Relaxed structures: I4/mmm In(101) on P21/m Ir4Si5(001)

13 cells of In(101) on 6 of Ir4Si5(001), with [1-7-1] along [100]; the film is strained by +4.3% and −1.2% in the plane and −2.4% along its normal. The learned potential PET-MAD placed the film on the substrate, for up to three pairs of terminations. DFT then relaxed up to 6 Å on each side of the interface, with the rest of the substrate held and the rest of the film rigid, and the same atoms of each slab alone.

The interface (In65Ir48Si60), relaxed in r2SCAN+rVV10:
173
Lattice="0 11.7864 0 -10.8344 -5.8932 0 0 0 38.4" pbc="T T F"
Si -9.933 -1.658 7.35
Si -6.322 -1.658 7.35
Si -9.933 4.235 7.35
Si -6.322 4.235 7.35
Si -2.71 4.235 7.35
Si -2.71 10.128 7.35
Si -8.127 1.398 8.233
Si -4.516 1.398 8.233
Si -0.904 1.398 8.233
Si -8.127 7.291 8.233
Si -4.516 7.291 8.233
Si -0.904 7.291 8.233
Ir -8.126 -2.217 8.819
Ir -4.515 -2.217 8.819
Ir -8.126 3.676 8.819
Ir -4.515 3.676 8.819
Ir -0.903 3.676 8.819
Ir -0.903 9.569 8.819
Ir -9.935 0.121 8.885
Ir -6.324 0.121 8.885
Ir -2.712 0.121 8.885
Ir -9.935 6.014 8.885
Ir -6.324 6.014 8.885
Ir -2.712 6.014 8.885
Si -9.931 -3.49 9.906
Si -9.931 2.403 9.906
Si -6.32 2.403 9.906
Si -2.708 2.403 9.906
Si -6.32 8.296 9.906
Si -2.708 8.296 9.906
Si -8.126 -0.587 10.688
Si -4.514 -0.587 10.688
Si -8.126 5.306 10.688
Si -4.514 5.306 10.688
Si -0.903 5.306 10.688
Si -0.903 11.199 10.688
Ir -9.934 -5.193 11.624
Ir -8.126 -2.841 11.601
Ir -9.934 0.7 11.624
Ir -6.322 0.7 11.624
Ir -2.711 0.7 11.624
Ir -8.126 3.052 11.601
Ir -4.515 3.052 11.601
Ir -0.903 3.052 11.601
Ir -6.322 6.593 11.624
Ir -2.711 6.593 11.624
Ir -4.515 8.945 11.601
Ir -0.903 8.945 11.601
Si -9.931 -1.557 12.509
Si -6.32 -1.557 12.509
Si -9.931 4.336 12.509
Si -6.32 4.336 12.509
Si -2.709 4.336 12.509
Si -2.709 10.229 12.509
Si -8.126 1.319 13.274
Si -4.514 1.319 13.274
Si -0.903 1.319 13.274
Si -8.126 7.212 13.274
Si -4.514 7.212 13.274
Si -0.903 7.212 13.274
Ir -8.125 -2.31 14.394
Ir -4.519 -2.312 14.392
Ir -9.935 0.015 14.379
Ir -6.318 0.014 14.369
Ir -2.708 0.011 14.373
Ir -8.123 3.58 14.395
Ir -4.507 3.58 14.389
Ir -0.902 3.588 14.403
Ir -9.929 5.91 14.372
Ir -6.319 5.903 14.367
Ir -2.699 5.913 14.376
Ir -0.896 9.487 14.407
Si -9.932 -3.617 14.945
Si -9.929 2.273 14.949
Si -6.313 2.271 14.947
Si -2.702 2.27 14.945
Si -6.325 8.158 14.944
Si -2.705 8.175 14.945
Si -8.124 -0.456 15.981
Si -4.52 -0.461 15.982
Si -0.9 -0.439 16.001
Si -8.121 5.43 15.983
Si -4.508 5.436 15.967
Si -0.902 5.434 16.009
Si -8.131 -3.068 16.706
Si -8.115 2.817 16.706
Si -4.499 2.822 16.702
Si -0.906 2.823 16.723
Si -4.542 8.713 16.7
Si -0.898 8.734 16.712
Ir -9.934 -4.637 17.069
Ir -2.7 1.245 17.069
Ir -9.939 1.271 17.088
Ir -6.309 1.255 17.078
Ir -6.33 7.137 17.071
Ir -2.708 7.178 17.081
Ir -8.1 -1.201 18.227
Ir -4.576 -1.209 18.241
Ir -8.092 4.685 18.241
Ir -4.5 4.695 18.21
Ir -0.908 4.663 18.275
Ir -0.894 10.59 18.259
Si -9.918 3.225 18.521
Si -6.296 3.188 18.523
Si -2.724 9.15 18.478
Si -9.927 -2.691 18.555
Si -6.341 -2.748 18.552
Si -2.703 3.177 18.568
In -9.617 6.471 19.738
In -9.84 0.469 19.767
In -6.365 0.465 19.802
In -3.015 0.563 19.75
In -6.274 6.316 19.783
In -2.868 6.403 19.766
In -8.154 -2.701 20.749
In -4.552 3.217 20.727
In -0.951 8.832 20.69
In -4.477 9.07 20.728
In -8.132 3.205 20.778
In -1.024 4.223 21.087
In -0.866 0.002 21.681
In -5.647 6.581 22.708
In -6.874 0.798 22.77
In -10.493 0.955 22.757
In -8.659 6.713 22.827
In -3.73 0.446 22.945
In -2.673 6.4 22.927
In -5.753 -2.156 23.283
In -8.852 -1.469 23.311
In -6.631 3.788 23.348
In -9.941 3.876 23.25
In -2.428 9.458 23.316
In -0.418 2.412 23.376
In -3.41 3.448 23.39
In -9.466 -4.931 25.909
In -6.966 -2.665 25.909
In -10.3 -1.758 25.909
In -4.466 -0.398 25.909
In -7.799 0.509 25.909
In -1.966 1.869 25.909
In -5.299 2.775 25.909
In -8.633 3.682 25.909
In -2.799 5.042 25.909
In -6.133 5.949 25.909
In -0.299 7.308 25.909
In -3.632 8.215 25.909
In -1.132 10.482 25.909
In -8.875 -3.117 28.472
In -6.374 -0.851 28.472
In -9.708 0.056 28.472
In -0.541 0.509 28.472
In -3.874 1.416 28.472
In -7.208 2.323 28.472
In -10.541 3.229 28.472
In -1.374 3.682 28.472
In -4.708 4.589 28.472
In -8.041 5.496 28.472
In -2.207 6.856 28.472
In -5.541 7.762 28.472
In -3.041 10.029 28.472
In -10.778 -3.55 31.143
In -4.944 -2.19 31.143
In -8.277 -1.283 31.143
In -2.443 0.077 31.143
In -5.777 0.983 31.143
In -9.111 1.89 31.143
In -3.277 3.25 31.143
In -6.611 4.157 31.143
In -9.944 5.063 31.143
In -0.777 5.517 31.143
In -4.11 6.423 31.143
In -7.444 7.33 31.143
In -1.61 8.69 31.143

The strained slab of I4/mmm In(101) alone (In65), relaxed in r2SCAN+rVV10:
65
Lattice="0 11.7864 0 -10.8344 -5.8932 0 0 0 24" pbc="T T F"
In -9.161 -3.17 6.781
In -3.328 -1.811 6.777
In -6.666 -0.902 6.775
In -10.003 -0.002 6.781
In -0.833 0.457 6.781
In -4.167 1.362 6.779
In -7.498 2.271 6.775
In -10.833 3.173 6.776
In -1.666 3.629 6.774
In -4.999 4.536 6.782
In -8.336 5.443 6.775
In -2.505 6.8 6.777
In -5.83 7.71 6.778
In -5.177 -2.228 9.434
In -8.507 -1.323 9.438
In -2.679 0.035 9.437
In -6.014 0.942 9.436
In -9.346 1.854 9.434
In -0.182 2.313 9.434
In -3.506 3.21 9.436
In -6.844 4.113 9.436
In -10.178 5.03 9.435
In -1.015 5.484 9.436
In -4.349 6.385 9.437
In -7.679 7.286 9.436
In -1.843 8.652 9.434
In -9.553 -4.93 11.992
In -7.053 -2.663 11.992
In -10.386 -1.757 11.992
In -4.552 -0.397 11.992
In -7.886 0.51 11.992
In -2.052 1.87 11.992
In -5.386 2.776 11.992
In -8.72 3.683 11.992
In -2.886 5.043 11.992
In -6.219 5.95 11.992
In -0.385 7.31 11.992
In -3.719 8.216 11.992
In -1.219 10.483 11.992
In -8.961 -3.116 14.555
In -6.461 -0.849 14.555
In -9.795 0.057 14.555
In -0.627 0.511 14.555
In -3.961 1.417 14.555
In -7.295 2.324 14.555
In -10.628 3.23 14.555
In -1.461 3.684 14.555
In -4.794 4.59 14.555
In -8.128 5.497 14.555
In -2.294 6.857 14.555
In -5.628 7.764 14.555
In -3.127 10.03 14.555
In -5.03 -2.189 17.226
In -8.364 -1.282 17.226
In -2.53 0.078 17.226
In -5.864 0.985 17.226
In -9.197 1.891 17.226
In -0.03 2.345 17.226
In -3.364 3.251 17.226
In -6.697 4.158 17.226
In -10.031 5.065 17.226
In -0.863 5.518 17.226
In -4.197 6.424 17.226
In -7.531 7.331 17.226
In -1.697 8.691 17.226

The interface (In65Ir48Si60), relaxed in r2SCAN+rVV10:
173
Lattice="0 11.7864 0 -10.8344 -5.8932 0 0 0 38.4" pbc="T T F"
Si -9.928 -4.973 7.642
Ir -8.124 -3.42 7.556
Si -9.928 0.921 7.642
Si -6.317 0.921 7.642
Si -2.705 0.921 7.642
Ir -8.124 2.473 7.556
Ir -4.512 2.473 7.556
Ir -0.901 2.473 7.556
Si -6.317 6.814 7.642
Si -2.705 6.814 7.642
Ir -4.512 8.366 7.556
Ir -0.901 8.366 7.556
Si -9.924 -1.677 8.357
Si -6.313 -1.677 8.357
Si -9.924 4.216 8.357
Si -6.313 4.216 8.357
Si -2.701 4.216 8.357
Si -2.701 10.109 8.357
Si -8.121 1.401 9.518
Si -4.509 1.401 9.518
Si -0.898 1.401 9.518
Si -8.121 7.294 9.518
Si -4.509 7.294 9.518
Si -0.898 7.294 9.518
Ir -8.124 -2.188 10.123
Ir -4.512 -2.188 10.123
Ir -9.928 0.095 10.079
Ir -6.316 0.095 10.079
Ir -2.705 0.095 10.079
Ir -8.124 3.705 10.123
Ir -4.512 3.705 10.123
Ir -0.901 3.705 10.123
Ir -9.928 5.988 10.079
Ir -6.316 5.988 10.079
Ir -2.705 5.988 10.079
Ir -0.901 9.598 10.123
Si -9.928 -3.471 11.147
Si -9.928 2.422 11.147
Si -6.316 2.422 11.147
Si -2.705 2.422 11.147
Si -6.316 8.315 11.147
Si -2.705 8.315 11.147
Si -8.125 -0.605 11.938
Si -4.513 -0.605 11.938
Si -8.125 5.288 11.938
Si -4.513 5.288 11.938
Si -0.902 5.288 11.938
Si -0.902 11.181 11.938
Ir -9.931 -5.208 12.84
Ir -9.931 0.685 12.84
Ir -6.32 0.685 12.84
Ir -2.709 0.685 12.84
Ir -6.32 6.579 12.84
Ir -2.709 6.578 12.84
Ir -8.126 -2.846 12.858
Ir -8.126 3.047 12.858
Ir -4.514 3.047 12.858
Ir -0.903 3.047 12.858
Ir -4.514 8.94 12.858
Ir -0.903 8.94 12.858
Si -9.927 -1.574 13.732
Si -6.32 -1.574 13.73
Si -9.93 4.327 13.738
Si -6.316 4.318 13.727
Si -2.708 4.317 13.727
Si -2.706 10.213 13.725
Si -8.113 1.339 14.52
Si -4.502 1.32 14.516
Si -0.888 1.337 14.522
Si -8.117 7.229 14.524
Si -4.505 7.218 14.506
Si -0.877 7.221 14.515
Ir -9.894 0.003 15.541
Ir -6.329 0.012 15.531
Ir -2.677 -0.001 15.539
Ir -6.306 5.891 15.531
Ir -2.687 5.906 15.526
Ir -9.919 5.915 15.55
Ir -8.095 -2.306 15.701
Ir -4.504 -2.33 15.698
Ir -4.485 3.584 15.697
Ir -0.9 3.564 15.719
Ir -0.876 9.483 15.71
Ir -8.11 3.566 15.756
Si -9.93 2.246 16.242
Si -6.276 2.257 16.241
Si -6.303 8.134 16.24
Si -2.682 8.153 16.217
Si -9.907 -3.61 16.251
Si -2.709 2.238 16.252
Si -4.512 -0.415 17.09
Si -8.104 5.505 17.134
Si -4.481 5.511 17.127
Si -0.879 5.49 17.106
Si -8.115 -0.41 17.22
Si -0.885 -0.373 17.175
Si -8.111 2.577 18.047
Si -0.913 8.66 18.048
Si -8.058 -3.147 18.05
Si -0.963 2.618 18.097
Si -4.503 2.765 18.082
Si -4.474 8.543 18.054
Ir -10.01 0.996 18.243
Ir -6.229 0.995 18.238
Ir -6.313 6.854 18.246
Ir -2.637 6.897 18.226
Ir -9.858 -4.822 18.262
Ir -2.819 0.971 18.262
In -7.374 -1.104 19.828
In -4.316 -1.06 19.838
In -1.411 4.771 19.752
In -4.64 4.936 19.8
In -0.81 11.14 19.867
In -8.055 5.331 19.97
In -9.857 2.901 20.31
In -9.837 -3.408 20.56
In -6.516 2.324 20.583
In -6.05 7.997 20.71
In -2.69 8.004 20.676
In -2.92 1.6 20.912
In -9.796 -0.058 20.958
In -3.014 4.343 22.341
In -1.069 0.168 22.8
In -6.027 4.808 22.773
In -3.967 -1.094 22.903
In -7.23 -0.358 22.946
In -8.942 5.618 22.884
In -1.072 8.988 22.995
In -7.625 -3.376 23.225
In -5.014 1.861 23.193
In -8.761 2.425 23.16
In -4.264 7.439 23.231
In -0.043 2.934 23.304
In -0.693 5.963 23.32
In -9.191 -4.192 25.824
In -6.691 -1.926 25.824
In -10.025 -1.019 25.824
In -4.191 0.341 25.824
In -7.524 1.248 25.824
In -1.691 2.607 25.824
In -5.024 3.514 25.824
In -8.358 4.421 25.824
In -2.524 5.781 25.824
In -5.858 6.687 25.824
In -0.024 8.047 25.824
In -3.357 8.954 25.824
In -0.857 11.22 25.824
In -8.6 -2.378 28.387
In -2.766 -1.019 28.387
In -6.099 -0.112 28.387
In -9.433 0.795 28.387
In -0.266 1.248 28.387
In -3.599 2.155 28.387
In -6.933 3.061 28.387
In -10.267 3.968 28.387
In -1.099 4.421 28.387
In -4.433 5.328 28.387
In -7.766 6.235 28.387
In -1.932 7.595 28.387
In -5.266 8.501 28.387
In -7.169 -3.718 31.059
In -10.503 -2.811 31.059
In -4.669 -1.451 31.059
In -8.002 -0.544 31.059
In -2.169 0.815 31.059
In -5.502 1.722 31.059
In -8.836 2.629 31.059
In -3.002 3.989 31.059
In -6.336 4.895 31.059
In -9.669 5.802 31.059
In -0.502 6.255 31.059
In -3.835 7.162 31.059
In -1.335 9.429 31.059

The interface (In65Ir48Si60), relaxed in r2SCAN+rVV10:
173
Lattice="0 11.7864 0 -10.8344 -5.8932 0 0 0 38.4" pbc="T T F"
Si -8.126 0.498 7.348
Si -4.514 0.498 7.348
Si -0.903 0.498 7.348
Si -8.126 6.391 7.348
Si -4.514 6.391 7.348
Si -0.903 6.391 7.348
Ir -9.932 -0.933 7.704
Ir -6.321 -0.933 7.704
Ir -2.71 -0.933 7.704
Ir -9.932 4.96 7.704
Ir -6.321 4.96 7.704
Ir -2.71 4.96 7.704
Ir -8.128 -3.44 8.77
Ir -8.128 2.453 8.77
Ir -4.516 2.453 8.77
Ir -0.905 2.453 8.77
Ir -4.516 8.347 8.77
Ir -0.905 8.347 8.77
Si -9.933 -4.97 9.118
Si -9.933 0.923 9.118
Si -6.322 0.923 9.118
Si -2.71 0.923 9.118
Si -6.322 6.816 9.118
Si -2.71 6.816 9.118
Si -9.931 -1.752 9.868
Si -6.319 -1.752 9.868
Si -9.931 4.141 9.868
Si -6.319 4.141 9.868
Si -2.708 4.141 9.868
Si -2.708 10.034 9.868
Si -8.125 1.442 10.883
Si -4.513 1.442 10.883
Si -0.902 1.442 10.883
Si -8.125 7.336 10.883
Si -4.513 7.336 10.883
Si -0.902 7.336 10.883
Ir -8.128 -2.188 11.496
Ir -4.516 -2.188 11.496
Ir -9.932 0.125 11.453
Ir -6.32 0.126 11.453
Ir -2.709 0.125 11.453
Ir -8.128 3.705 11.496
Ir -4.516 3.705 11.496
Ir -0.905 3.705 11.496
Ir -9.932 6.019 11.453
Ir -6.32 6.019 11.453
Ir -2.709 6.019 11.453
Ir -0.905 9.598 11.496
Si -9.931 -3.48 12.566
Si -9.931 2.413 12.566
Si -6.32 2.413 12.566
Si -2.709 2.413 12.566
Si -6.32 8.306 12.566
Si -2.709 8.306 12.566
Si -8.116 -0.601 13.339
Si -4.5 -0.596 13.339
Si -8.116 5.308 13.341
Si -4.509 5.295 13.341
Si -0.899 5.294 13.338
Si -0.897 11.198 13.341
Ir -9.924 -5.2 14.246
Ir -9.924 0.693 14.225
Ir -6.309 0.688 14.233
Ir -2.7 6.582 14.239
Ir -4.488 8.94 14.246
Ir -8.109 -2.853 14.263
Ir -2.703 0.698 14.26
Ir -4.508 3.046 14.252
Ir -0.893 3.045 14.259
Ir -8.107 3.059 14.252
Ir -6.306 6.59 14.258
Ir -0.898 8.948 14.251
Si -9.919 -1.566 15.128
Si -6.299 -1.57 15.131
Si -9.921 4.335 15.136
Si -2.702 4.328 15.145
Si -6.302 4.345 15.164
Si -2.694 10.24 15.163
Si -8.124 1.337 15.898
Si -4.498 1.35 15.938
Si -0.912 1.351 15.947
Si -4.494 7.247 15.931
Si -0.897 7.233 15.91
Si -8.091 7.217 15.952
Ir -8.114 -2.317 17.023
Ir -4.492 -2.305 16.994
Ir -9.925 0.042 16.962
Ir -6.307 0.043 16.97
Ir -8.148 3.58 17.004
Ir -4.526 3.583 17.013
Ir -0.908 3.597 17.025
Ir -9.945 5.938 16.998
Ir -2.71 5.935 16.997
Ir -0.903 9.464 17.007
Ir -2.705 0.056 17.052
Ir -6.264 5.939 17.05
Si -9.933 -3.593 17.644
Si -9.934 2.272 17.69
Si -6.341 2.288 17.653
Si -2.718 2.333 17.688
Si -6.29 8.225 17.684
Si -2.695 8.175 17.692
Si -8.121 -0.361 18.408
Si -0.887 5.55 18.433
Si -4.587 -0.483 18.485
Si -8.119 5.447 18.46
Si -4.396 5.392 18.547
Si -0.888 11.284 18.522
In -8.32 -2.709 19.925
In -8.227 3.072 19.902
In -0.671 3.184 19.935
In -0.823 8.898 19.92
In -5.006 2.792 19.957
In -4.104 8.841 19.964
In -6.342 6.79 20.183
In -2.52 0.959 20.267
In -9.885 6.229 20.446
In -8.285 0.309 20.938
In -0.642 6.095 21.037
In -5.21 -0.208 21.1
In -3.829 5.134 21.229
In -8.634 4.169 22.786
In -7.999 -3.525 22.946
In -1.027 9.535 22.928
In -6.085 5.869 23.121
In -4.671 8.941 23.084
In -10.705 -1.912 23.171
In -3.066 0.032 23.193
In -5.915 2.524 23.168
In -0.021 0.786 23.271
In -2.844 3.159 23.337
In -2.456 6.797 23.313
In -9.677 1.347 23.386
In -7.063 -0.659 23.469
In -9.817 -3.527 25.886
In -6.483 -2.62 25.886
In -3.149 -1.714 25.886
In -8.983 -0.354 25.886
In -5.65 0.553 25.886
In -2.316 1.459 25.886
In -8.15 2.819 25.886
In -4.816 3.726 25.886
In -1.482 4.633 25.886
In -10.65 5.086 25.886
In -7.316 5.993 25.886
In -3.983 6.899 25.886
In -0.649 7.806 25.886
In -8.392 -2.168 28.449
In -5.058 -1.261 28.449
In -1.724 -0.354 28.449
In -7.558 1.006 28.449
In -4.225 1.912 28.449
In -0.891 2.819 28.449
In -10.059 3.272 28.449
In -6.725 4.179 28.449
In -3.391 5.085 28.449
In -0.058 5.992 28.449
In -9.225 6.445 28.449
In -5.892 7.352 28.449
In -2.558 8.259 28.449
In -7.794 -4.002 31.12
In -10.295 -1.735 31.12
In -6.961 -0.829 31.12
In -3.627 0.078 31.12
In -0.294 0.985 31.12
In -9.461 1.438 31.12
In -6.128 2.345 31.12
In -2.794 3.251 31.12
In -8.628 4.611 31.12
In -5.294 5.518 31.12
In -1.96 6.424 31.12
In -4.461 8.691 31.12
In -1.127 9.598 31.12
